Tetragonal YHf2Al4 from first principles

This crystal was built from YTi2Al4 (I4/mmm; itself a constructed crystal) by replacing Ti by Hf.

Method
VASP relaxed the cell in r2SCAN, with PBE PAW potentials (Al, Y_sv, Hf_pv), a 500 eV cutoff, Gaussian smearing of 0.1 eV. That geometry also served for the hybrid HSE06 (VASP) and PBEsol+SOC (GPAW). A copy was also relaxed with PBEsol (VASP).

Computing times, on virtual CPUs of a shared Intel Xeon server
Method | k-points | One run
r2SCAN (VASP) | 9×9×9 | not given
r2SCAN (GPAW) | 9×9×9 | 3.4 min on 8 CPUs
PBEsol (VASP) | 9×9×9 | not given
PBEsol+SOC (GPAW) | 9×9×9 | 4.3 min on 4 CPUs
HSE06 (VASP) | 8×8×8 | not given
One run is the wall time to compute the 7-atom cell from scratch, at fixed geometry with those k-points, plus any analysis of its bands, orbitals and charges, which differs between methods. HSE06 (VASP) takes its exact exchange from every second k-point along each axis.

HSE06 tends to make a metal's bands too wide and its moments too large, so a GGA is often nearer to measurement. The density of states is a broadened average over interpolated bands, and can be 20% or more from the value at the Fermi level itself.

Structure
The crystal is tetragonal (I4/mmm). Its primitive cell in extended XYZ format, in Å:
7
Lattice="-3.4947 3.4947 2.875 3.4947 -3.4947 2.875 3.4947 3.4947 -2.875" pbc="T T T"
Al 2.146 2.146 0
Al 1.349 1.349 2.875
Al 1.349 -1.349 2.875
Al -1.349 1.349 2.875
Hf 0 3.495 1.438
Hf 3.495 0 1.438
Y 0 0 0

Properties
Formation energy (eV/atom): r2SCAN gives −0.439, PBEsol gives −0.397
Volume per atom (Å³): r2SCAN gives 20.06, PBEsol gives 19.76
Density of states at E_F (states/eV per atom): r2SCAN gives 0.69, HSE06 gives 0.53, PBEsol gives 0.81, PBEsol+SOC gives 0.82

It has no band gap in r2SCAN, and the states at the Fermi level are mainly Hf d. It has none in HSE06 either.

Stability
At 0 K, the machine-learned potential MACE-MPA-0 finds no imaginary vibration in a supercell of 56 atoms.